Relaxed surfaces of Ir2CsO4 (P21/m)

Miller indices refer to the conventional cell with roughly a = 5.5 Å, b = 6.3 Å, c = 7.1 Å, beta = 104.8°. A slab's termination, or an adsorbate's site, needn't be the most stable one. Unless it was free, the lattice is the bulk crystal's, which may come from another functional.

A (001) slab (4 Cs, 8 Ir and 16 O atoms), relaxed in r2SCAN:
28
Lattice="5.4737 0 0 0 6.3249 0 0 0 29.7404" pbc="T T F"
Cs 3.039 1.581 8.455
O 4.903 1.581 10.543
O 2.131 3.183 10.552
O 4.877 4.744 10.641
O 2.131 6.304 10.552
Ir 3.967 0.004 11.49
Ir 1.232 1.581 11.476
Ir 3.967 3.158 11.49
Ir 1.229 4.744 11.489
O 0.329 0.016 12.418
O 3.055 1.581 12.393
O 0.329 3.147 12.418
O 3.034 4.744 12.403
Cs 4.726 4.744 14.784
Cs 1.564 1.581 14.956
O 3.257 1.581 17.337
O 0.488 3.178 17.322
O 3.235 4.744 17.347
O 0.488 6.309 17.322
Ir 5.062 1.581 18.251
Ir 2.324 3.166 18.25
Ir 5.059 4.744 18.265
Ir 2.324 6.321 18.25
O 1.413 1.581 19.099
O 4.16 0.021 19.188
O 4.16 3.141 19.188
O 1.388 4.744 19.197
Cs 3.251 4.744 21.286

A (121) slab (10 Cs, 20 Ir and 40 O atoms, net moment 1.7 μB), relaxed in r2SCAN with the first 20 atoms held:
70
Lattice="9.7541 0 0 1.8685 9.8827 0 0 0 28.5298" pbc="T T F"
Cs 9.909 2.574 12.391
Ir 5.811 0.893 13.05
Ir 3.824 3.348 13.036
Ir 1.869 5.835 13.05
Ir 9.667 8.322 13.064
Cs 3.582 9.096 13.708
O 10.31 4.8 14.246
O 8.351 7.272 14.214
O 2.54 2.298 14.253
O 5.14 2.406 14.277
O 3.132 4.817 14.26
O 10.951 7.315 14.316
O 6.417 9.77 14.27
O 8.993 9.787 14.284
Cs 5.966 5.491 14.821
Ir 3.856 1.357 15.494
Ir 1.869 3.811 15.48
Ir 9.635 6.265 15.466
Ir 7.68 8.752 15.48
Cs 7.525 2.131 16.138
O 9.551 1.857 7.556
Cs 2.117 3.992 7.893
Ir 9.734 0.435 8.812
Ir 8.198 2.346 8.804
O 6.449 1.507 9.338
O 10.402 8.794 9.352
O 4.371 3.858 9.627
O 2.457 6.246 9.634
O 7.277 3.774 9.708
O 3.047 9.102 9.702
Cs 5.856 9.599 9.847
Cs 8.182 6.474 10.017
O 5.25 6.559 10.102
Ir 7.761 0.428 10.546
Ir 5.772 2.955 10.627
Ir 1.915 7.824 10.63
Ir 3.938 5.463 10.661
O 4.497 1.877 11.828
O 7.057 1.87 11.771
O 2.585 4.396 11.786
O 8.354 9.275 11.787
O 10.912 9.35 11.787
O 5.172 4.404 11.927
O 10.365 6.839 11.853
O 3.201 6.899 11.926
O 8.352 5.168 16.613
O 6.332 7.74 16.613
O 5.176 0.354 16.74
O 3.188 2.848 16.733
O 1.204 5.329 16.7
O 8.871 7.686 16.702
O 2.577 0.353 16.773
O 0.655 2.806 16.796
Cs 1.866 8.508 17.146
Ir 9.648 4.325 17.931
Ir 7.581 6.631 17.894
Ir 5.767 9.17 17.922
Ir 1.941 1.837 18.006
O 6.231 5.549 18.309
O 8.535 3.033 18.925
Cs 3.459 5.316 18.946
O 9.059 5.916 18.88
O 7.171 8.231 18.902
O 4.275 8.388 18.949
O 3.307 0.784 19.193
O 1.194 3.382 19.199
Ir 9.799 1.881 19.827
Cs 6.227 0.995 19.918
Ir 3.473 9.878 19.891
O 0.359 0.608 21.19

A (10-2) slab (8 Cs, 16 Ir and 32 O atoms, net moment 0.1 μB), relaxed in r2SCAN:
56
Lattice="6.3249 0 0 0 11.5779 0 0 0 29.175" pbc="T T F"
Cs 3.264 4.628 7.715
O 3.211 1.895 8.517
O 0.082 2.207 8.625
O 4.545 10.065 8.978
Ir 3.767 0.02 9.204
Ir 1.608 2.179 9.796
Ir 4.825 2.181 9.755
O 2.003 0.292 9.938
O 1.602 4.198 10.106
O 4.799 4.26 10.129
Cs 0.911 9.005 10.287
O 3.231 2.466 11.032
O 0.03 2.395 11.105
Ir 0.05 4.444 11.383
Ir 3.203 4.462 11.376
O 0.057 6.458 11.684
O 3.186 6.469 11.708
Cs 4.787 11.52 12.504
O 4.788 4.678 12.626
O 1.626 4.664 12.676
Ir 4.787 6.691 12.937
Ir 1.62 6.671 12.976
O 1.621 8.684 13.322
O 4.794 8.689 13.295
Cs 1.643 1.871 13.597
O 0.014 6.858 14.249
O 3.233 6.867 14.241
Ir 0.044 8.881 14.593
Ir 3.207 8.886 14.582
O 0.07 10.9 14.934
O 3.176 10.91 14.926
Cs 4.805 4.318 15.578
O 1.632 9.078 15.88
O 4.784 9.084 15.853
Ir 1.625 11.076 16.238
Ir 4.783 11.096 16.199
O 1.626 1.511 16.549
O 4.788 1.525 16.499
Cs 1.625 6.248 16.671
O 0.024 11.298 17.467
O 3.219 11.309 17.491
Ir 0.041 1.727 17.799
Ir 3.212 1.745 17.792
O 0.068 3.723 18.143
O 3.193 3.794 18.07
Cs 4.074 8.762 18.888
O 1.637 1.93 19.046
O 4.764 1.991 19.069
O 5.166 5.898 19.237
Ir 1.662 4.008 19.42
Ir 4.77 4.011 19.38
Ir 0.605 6.169 19.971
O 1.382 7.702 20.198
O 3.244 3.982 20.55
O 0.049 4.294 20.658
Cs 0.102 1.561 21.46

A (12-2) slab (10 Cs, 20 Ir and 40 O atoms, net moment 9.6 μB), relaxed in r2SCAN:
70
Lattice="9.391 0 0 3.3217 11.0911 0 0 0 26.2348" pbc="T T F"
Cs 5.148 1.271 8.123
O 6.67 5.724 8.329
O 8.089 2.9 8.409
O 5.113 8.449 8.411
O 0.225 0.11 8.452
Ir 9.825 2.041 8.744
Ir 8.355 4.838 8.702
Ir 6.89 7.635 8.657
Cs 11.278 8.622 8.66
Ir 5.304 10.368 8.729
O 8.788 6.849 8.849
O 7.262 9.663 8.828
O 2.346 1.306 8.861
O 10.223 4.036 8.881
Cs 4.409 5.9 10.325
O 7.183 7.818 10.625
O 0.832 2.227 10.7
O 8.691 5.031 10.671
O 5.707 10.565 10.669
Ir 2.724 1.482 10.878
Ir 10.579 4.246 10.877
Ir 9.063 7.023 10.877
Ir 7.58 9.812 10.86
O 4.61 0.722 11.103
O 3.06 3.461 11.093
O 10.933 6.257 11.065
O 9.439 9.013 11.099
Cs 7.261 2.511 11.34
Cs 3.639 10.858 12.727
O 2.967 1.624 12.91
O 1.504 4.422 12.883
O 9.352 7.165 12.916
O 7.835 9.954 12.897
Ir 4.854 0.847 13.139
Ir 3.355 3.632 13.117
Ir 11.247 6.417 13.096
Ir 9.711 9.177 13.117
O 6.749 0.099 13.319
O 3.743 5.64 13.325
O 11.588 8.401 13.338
O 5.206 2.842 13.352
Cs 6.392 7.497 13.508
Cs 8.84 4.752 14.895
O 3.65 3.803 15.142
O 2.1 6.542 15.132
O 9.984 9.342 15.135
O 5.168 1.007 15.17
Ir 7.038 0.241 15.358
Ir 5.522 3.018 15.358
Ir 3.986 5.782 15.357
Ir 11.842 8.543 15.375
O 5.878 5.037 15.535
O 7.41 2.233 15.564
O 4.324 7.79 15.566
O 12.24 10.537 15.61
Cs 2.301 1.363 15.91
O 7.313 0.415 17.386
O 5.878 3.228 17.354
O 4.364 5.958 17.373
O 2.77 8.692 17.407
Ir 7.746 2.426 17.533
Ir 6.276 5.223 17.491
Ir 4.728 7.987 17.505
Cs 8.145 9.733 17.575
Ir 12.533 10.72 17.578
O 8.012 4.363 17.826
O 6.486 7.154 17.783
O 4.919 9.906 17.823
O 9.431 1.54 17.906
Cs 10.953 5.992 18.112

A (201) slab (10 Cs, 20 Ir and 40 O atoms, net moment 0.3 μB), relaxed in r2SCAN:
70
Lattice="6.3249 0 0 0 16.0218 0 0 0 26.24" pbc="T T F"
Cs 1.581 1.463 8.178
O 4.744 14.339 8.179
O 1.581 14.357 8.212
O 0 6.38 8.27
O 3.163 6.38 8.27
Cs 4.744 9.083 8.277
Ir 1.581 5.247 8.576
Ir 4.744 5.271 8.614
Ir 0.004 13.261 8.572
Ir 3.158 13.261 8.572
O 3.174 3.951 8.786
O 6.313 3.951 8.786
O 1.581 11.958 8.776
O 4.744 11.968 8.783
O 1.581 4.921 10.552
O 4.744 4.94 10.567
O 0.02 12.937 10.556
O 3.142 12.937 10.556
Cs 1.581 7.936 10.66
Ir 0.003 3.662 10.823
Ir 3.159 3.662 10.823
Ir 1.581 11.642 10.796
Ir 4.744 11.679 10.818
Cs 4.744 15.565 10.915
O 1.581 2.392 11.072
O 4.744 2.439 11.12
O 3.188 10.399 11.067
O 6.3 10.399 11.067
O 1.581 11.396 12.834
O 4.744 11.439 12.84
O 0.027 3.428 12.876
O 3.135 3.428 12.876
Cs 1.581 14.344 12.969
Ir 1.581 2.12 13.096
Ir 4.744 2.179 13.144
Ir 0 10.16 13.12
Ir 3.162 10.16 13.12
Cs 4.744 5.977 13.271
O 3.19 0.871 13.364
O 6.297 0.871 13.364
O 1.581 8.882 13.4
O 4.744 8.925 13.406
O 1.581 1.86 15.121
O 4.744 1.907 15.168
O 0.025 9.922 15.173
O 3.137 9.922 15.173
Cs 1.581 4.756 15.325
Ir 3.166 0.637 15.417
Ir 6.322 0.637 15.417
Ir 1.581 8.642 15.422
Ir 4.744 8.678 15.444
Cs 4.744 12.385 15.58
O 3.183 7.384 15.684
O 6.305 7.384 15.684
O 1.581 15.381 15.673
O 4.744 15.4 15.688
O 0.011 0.348 17.454
O 3.151 0.348 17.454
O 1.581 8.353 17.457
O 4.744 8.363 17.464
Ir 1.581 15.05 17.626
Ir 3.167 7.06 17.668
Ir 6.321 7.06 17.668
Ir 4.744 15.074 17.664
O 4.744 5.964 18.028
Cs 1.581 11.238 17.963
O 0 13.941 17.97
O 3.162 13.941 17.97
Cs 4.744 2.836 18.062
O 1.581 5.982 18.061

A (12-1) slab (8 Cs, 16 Ir and 32 O atoms, net moment 7.5 μB), relaxed in r2SCAN:
56
Lattice="7.8202 0 0 -2.3306 11.3892 0 0 0 25.8284" pbc="T T F"
Cs 4.633 0.11 7.938
O 1.166 2.949 8.27
O 2.498 5.799 8.309
O 7.5 0.171 8.368
O 3.749 8.721 8.401
Ir 1.253 1.154 8.985
Ir 2.661 3.986 8.971
Ir 3.988 6.848 9.003
Ir 5.326 9.712 9.026
O -0.668 10.599 9.541
O 3.044 2.039 9.558
O 4.382 4.913 9.594
O 5.724 7.752 9.578
Cs 0.779 7.993 9.554
Cs -0.702 4.001 10.385
O 1.043 1.243 10.98
O 2.376 4.089 10.963
O 3.714 6.989 10.972
O 5.147 9.811 10.996
Ir 2.76 2.179 11.577
Ir 4.06 5.053 11.606
Ir 5.452 7.891 11.607
Ir -0.935 10.715 11.581
O 3.087 0.26 12.191
O 4.46 3.145 12.174
O 5.747 5.99 12.228
O -0.651 8.798 12.227
Cs 6.045 0.591 12.393
Cs 2.189 7.712 13.435
O 2.488 2.312 13.6
O 5.147 8.043 13.638
O -1.265 10.893 13.602
O 3.775 5.158 13.654
Ir 2.782 0.412 14.221
Ir 4.175 3.25 14.223
Ir -0.981 8.977 14.248
Ir 5.474 6.124 14.252
O -0.629 7.06 14.849
O 0.756 9.881 14.832
O 4.521 1.314 14.857
O 5.859 4.213 14.865
Cs 1.116 4.302 15.444
O 3.852 3.39 16.235
Cs 7.456 0.31 16.275
O 2.511 0.551 16.251
O 5.19 6.264 16.27
O -1.248 9.093 16.287
Ir 4.247 1.455 16.826
Ir -0.839 7.148 16.843
Ir 0.578 9.98 16.802
Ir 5.574 4.317 16.858
O 2.155 10.971 17.428
O 5.736 2.504 17.52
O 0.734 8.132 17.461
O -0.751 5.354 17.558
Cs 3.601 8.193 17.89

A (101) slab (6 Cs, 12 Ir and 24 O atoms, net moment 0.4 μB), relaxed in r2SCAN with the first 20 atoms held:
42
Lattice="6.3249 0 0 0 9.7541 0 0 0 27.8078" pbc="T T F"
O 1.581 0.556 11.987
O 4.744 0.605 12.024
Ir 0 1.869 12.016
Ir 3.162 1.869 12.016
O 1.581 3.132 12.008
O 4.744 3.181 12.046
Cs 1.581 5.966 12.886
O 3.188 8.351 13.866
O 6.299 8.351 13.866
Ir 1.581 9.635 13.893
Ir 4.744 9.667 13.936
O 0.026 1.197 13.964
O 3.137 1.197 13.964
Cs 4.744 3.582 14.944
O 1.581 6.367 15.784
O 4.744 6.417 15.821
Ir 0 7.68 15.813
Ir 3.162 7.68 15.813
O 1.581 8.943 15.805
O 4.744 8.993 15.843
O 4.503 5.485 6.761
Cs 1.555 1.418 7.887
Ir 3.709 4.918 8.156
O 1.905 4.265 8.265
O 3.176 2.61 10.115
O 6.317 2.572 10.071
Ir 1.572 3.903 10.14
Ir 4.77 3.921 10.13
O 3.165 5.203 10.165
O 0.028 5.057 10.429
Cs 4.827 7.627 10.837
Cs 1.636 1.903 16.992
O 3.121 4.48 17.388
O 6.302 4.336 17.647
Ir 1.579 5.64 17.675
Ir 4.707 5.611 17.704
O 6.32 6.929 17.714
O 3.143 6.968 17.757
O 1.257 5.288 19.535
Ir 5.805 4.587 19.664
Cs 4.677 8.077 19.937
O 5.054 3.975 21.067

A (011) slab (6 Cs, 12 Ir and 24 O atoms, net moment 0.9 μB), relaxed in r2SCAN with the first 14 atoms held:
42
Lattice="5.4737 0 0 1.5523 9.2618 0 0 0 29.6806" pbc="T T F"
O 4.837 3.252 12.81
O 0.282 0.834 12.871
Ir 1.188 2.596 13.423
Cs 3.125 7.184 13.463
O 2.087 4.363 13.901
O 2.996 1.935 14.041
Ir 3.921 3.696 14.56
O 4.847 5.456 15.079
O 5.756 3.029 15.219
Cs 4.717 0.207 15.657
Ir 1.181 4.795 15.697
O 2.087 6.557 16.249
O 3.006 4.14 16.31
Ir 3.921 5.855 16.87
O 2.617 5.639 8.363
O 6.621 8.267 8.426
Cs 3.134 2.47 8.529
Ir 2.662 7.278 8.975
O 3.661 9.151 9.349
O 4.451 6.904 9.844
Ir 5.469 8.514 10.013
O 4.827 1.054 10.47
O 1.865 7.923 10.726
Cs 6.293 4.947 10.887
Ir 1.189 0.449 11.101
O 2.084 2.223 11.608
O 4.546 9.076 11.738
Ir 3.916 1.536 12.253
O 4.863 7.602 17.429
O 5.746 5.159 17.501
Cs 1.466 2.353 18.091
Ir 1.197 6.896 18.058
O 2.125 8.615 18.564
O 2.985 6.151 18.658
Ir 3.933 7.911 19.204
O 5.797 7.406 19.82
O 4.126 1.625 20.052
Ir 6.804 9.213 20.395
Cs 4.736 4.715 20.625
Ir 2.789 0.483 20.682
O 1.054 1.314 20.935
O 2.919 8.093 20.968

A (012) slab (8 Cs, 16 Ir and 32 O atoms, net moment 0.3 μB), relaxed in r2SCAN with the first 21 atoms held:
56
Lattice="5.4737 0 0 1.5523 14.3455 0 0 0 27.6809" pbc="T T F"
O 2.087 8.383 11.848
Cs 6.27 13.782 11.865
O 5.756 4.71 12.009
Ir 1.188 6.556 11.964
O 4.847 9.797 12.61
Ir 3.921 7.963 12.686
O 2.996 6.13 12.762
Ir 1.181 9.37 13.409
O 2.087 11.216 13.364
Cs 1.573 2.144 13.508
O 5.756 7.544 13.525
O 3.006 8.947 14.2
Ir 3.921 10.752 14.178
O 4.837 12.557 14.156
Cs 4.717 5.014 14.848
O 2.087 13.96 14.831
Ir 6.662 12.134 14.947
O 5.756 10.287 14.992
O 3.294 1.029 15.594
O 2.996 11.707 15.746
Ir 3.921 13.541 15.67
O 4.879 1.463 8.074
O 2.523 13.562 8.168
Cs 5.747 6.507 8.366
Ir 6.119 13.886 8.649
Ir 1.204 0.974 8.854
O 2.118 2.823 8.875
O 5.499 12.261 9.008
O 3.029 0.524 9.611
Ir 3.931 2.366 9.652
O 4.825 4.173 9.658
Cs 3.066 10.989 10.223
O 0.34 1.928 10.45
Ir 1.205 3.771 10.428
O 2.104 5.605 10.398
O 3.022 3.312 11.233
Ir 3.92 5.148 11.207
O 4.834 6.979 11.161
O 0.534 2.456 16.344
Ir 5.103 0.597 16.4
O 5.758 13.127 16.498
Cs 1.998 7.689 16.589
O 3.214 3.8 17.024
Ir 2.367 1.993 17.136
O 1.464 0.165 17.203
O 0.754 5.198 17.6
Cs 4.82 10.626 17.732
Ir 5.101 3.444 17.846
O 4.204 1.622 17.985
O 5.106 7.664 18.295
Ir 2.439 4.713 18.647
Ir 4.644 5.973 18.589
O 1.39 2.962 18.729
O 2.821 6.457 19.26
O 4.207 4.236 19.514
Cs 0.522 0.617 19.92

A (11-1) slab (6 Cs, 12 Ir and 24 O atoms, net moment 2.2 μB), relaxed in r2SCAN with the first 17 atoms held:
42
Lattice="7.8202 0 0 2.7448 7.9014 0 0 0 27.7171" pbc="T T F"
O 3.039 0.836 11.945
Ir 2.745 2.838 11.981
O 2.451 4.84 12.016
O 4.476 3.488 12.891
Ir 4.142 5.517 12.92
O 3.759 7.518 12.997
Cs 7.313 2.151 13.701
O 5.832 6.183 13.809
Ir 2.745 0.307 13.876
O 2.402 2.333 13.943
Cs 8.741 6.364 14.052
O 4.476 0.997 14.755
Ir 4.092 2.998 14.832
O 3.759 5.028 14.862
O 5.784 3.675 15.736
Ir 5.49 5.677 15.772
O 5.195 7.679 15.807
O 7.61 1.705 8.386
Cs 6.452 6.487 8.478
O 1.867 0.6 9.088
Ir 1.38 2.587 9.146
O 8.795 4.487 9.142
Ir 10.429 7.835 9.2
O 8.936 6.954 9.877
O 3.066 3.462 10.011
Ir 2.399 5.402 10.065
Cs 5.859 3.098 10.262
O 4.359 6.012 10.931
Ir 1.424 0.096 11.029
O 1.077 2.131 11.048
Ir 4.179 0.44 16.724
O 7.225 6.263 16.666
O 3.784 2.439 16.801
O 5.857 1.19 17.438
Ir 5.625 3.123 17.597
Cs 2.331 4.891 17.696
O 5.253 5.131 17.734
Cs 0.913 1.104 18.333
O 7.129 3.789 18.535
O 6.33 7.64 18.482
Ir 6.959 5.877 18.674
O 8.123 5.755 19.935
